Relaxed structures: Fm-3m Cs2ZrCl6(111) on P-3m1 SrMg2As2(0001)

1 cell of Cs2ZrCl6(111) on 3 of SrMg2As2(0001), with [10-1] along [1-100]; the film is strained by +4.5% and +4.5% in the plane and −2.3% along its normal. The learned potential PET-MAD placed the film on the substrate, for up to three pairs of terminations. DFT then relaxed up to 6 Å on each side of the interface, with the rest of the substrate held and the rest of the film rigid, and the same atoms of each slab alone.

The interface (18 As, 24 Cl, 8 Cs, 18 Mg, 9 Sr and 4 Zr atoms), relaxed in r2SCAN+rVV10:
81
Lattice="0 7.6245 0 -6.603 -3.8122 0 0 0 57.6" pbc="T T F"
Mg -4.406 -2.538 7.272
Mg -2.205 1.274 7.272
Mg -0.004 5.087 7.272
As -2.204 -1.269 7.859
As -4.405 2.544 7.859
As -0.003 2.544 7.859
Sr -6.602 -3.808 9.87
Sr -4.401 0.004 9.87
Sr -2.2 3.816 9.87
As -4.402 -2.542 11.788
As -2.201 1.271 11.788
As 0 5.083 11.788
Mg -2.201 -1.271 12.595
Mg -4.402 2.541 12.595
Mg 0 2.542 12.595
Mg -4.402 -2.542 14.494
Mg -2.201 1.271 14.494
Mg 0 5.083 14.494
As -2.201 -1.271 15.3
As -4.402 2.541 15.3
As 0 2.542 15.3
Sr -4.402 0 17.238
Sr 0 0 17.238
Sr -2.201 3.812 17.238
As -4.402 -2.542 19.177
As -2.201 1.271 19.177
As 0 5.083 19.177
Mg -2.201 -1.271 19.984
Mg -4.402 2.541 19.984
Mg 0 2.542 19.984
Mg -4.402 -2.542 21.882
Mg -2.201 1.271 21.882
Mg 0 5.083 21.882
As -2.203 -1.269 22.681
As -4.403 2.541 22.681
As -0.003 2.542 22.681
Sr -4.388 0.002 24.623
Sr -0.015 0.016 24.622
Sr -2.213 3.797 24.623
As -4.409 -2.54 26.545
As -0.006 5.084 26.457
As -2.208 1.272 26.797
Mg -6.538 -1.206 27.276
Mg -4.501 2.575 27.27
Mg -2.19 6.261 27.275
Cl -5.846 -0.637 29.945
Cl -5.37 2.917 29.943
Cl -2.081 5.368 29.938
Cs -2.234 1.279 30.395
Zr -0.031 5.092 31.339
Cs -4.44 -2.532 32.784
Cl -4.65 1.072 32.816
Cl -1.211 3.476 32.812
Cl -0.849 6.917 32.812
Cl -6.484 -2.517 35.791
Cl -3.416 -0.772 35.79
Cl -3.442 3.321 35.79
Cs -0.045 5.095 35.802
Zr -4.446 -2.53 37.205
Cl -5.454 -0.758 38.62
Cs -2.245 1.283 38.608
Cl -5.477 3.338 38.62
Cl -2.408 5.079 38.619
Cs -4.447 -2.529 41.622
Cl -1.241 -0.491 41.61
Cl -4.283 1.295 41.611
Cl -1.215 3.04 41.61
Zr -2.245 1.282 43.025
Cl -3.276 -0.475 44.44
Cl -0.207 1.267 44.439
Cl -3.253 3.054 44.44
Cs -0.044 5.095 44.427
Cl -5.648 -0.465 47.472
Cs -2.253 1.282 47.47
Cl -5.629 3.023 47.47
Cl -2.058 5.106 47.47
Zr -0.046 5.097 48.932
Cs -4.452 -2.53 50.109
Cl -4.599 1.275 50.306
Cl -1.074 3.331 50.312
Cl -1.062 6.877 50.305

The strained slab of Fm-3m Cs2ZrCl6(111) alone (24 Cl, 8 Cs and 4 Zr atoms), relaxed in r2SCAN+rVV10:
36
Lattice="0 7.6245 0 -6.603 -3.8122 0 0 0 33.6" pbc="T T F"
Cl -5.662 -0.489 6.626
Cl -5.646 3.071 6.629
Cl -2.134 5.117 6.629
Cs -2.276 1.296 6.826
Zr -0.078 5.107 7.993
Cs -4.48 -2.516 9.452
Cl -4.663 1.283 9.46
Cl -1.094 3.363 9.46
Cl -1.077 6.857 9.463
Cl -6.515 -2.508 12.478
Cl -3.447 -0.763 12.477
Cl -3.473 3.33 12.477
Cs -0.075 5.105 12.489
Zr -4.476 -2.521 13.891
Cl -5.484 -0.749 15.307
Cs -2.276 1.292 15.294
Cl -5.507 3.347 15.307
Cl -2.438 5.088 15.305
Cs -4.478 -2.52 18.308
Cl -1.272 -0.482 18.297
Cl -4.314 1.304 18.298
Cl -1.246 3.05 18.297
Zr -2.276 1.291 19.711
Cl -3.306 -0.466 21.127
Cl -0.237 1.276 21.125
Cl -3.283 3.063 21.127
Cs -0.075 5.105 21.114
Cl -5.679 -0.456 24.159
Cs -2.284 1.291 24.156
Cl -5.66 3.032 24.156
Cl -2.089 5.115 24.156
Zr -0.076 5.106 25.618
Cs -4.483 -2.521 26.795
Cl -4.629 1.284 26.992
Cl -1.105 3.34 26.998
Cl -1.093 6.886 26.991
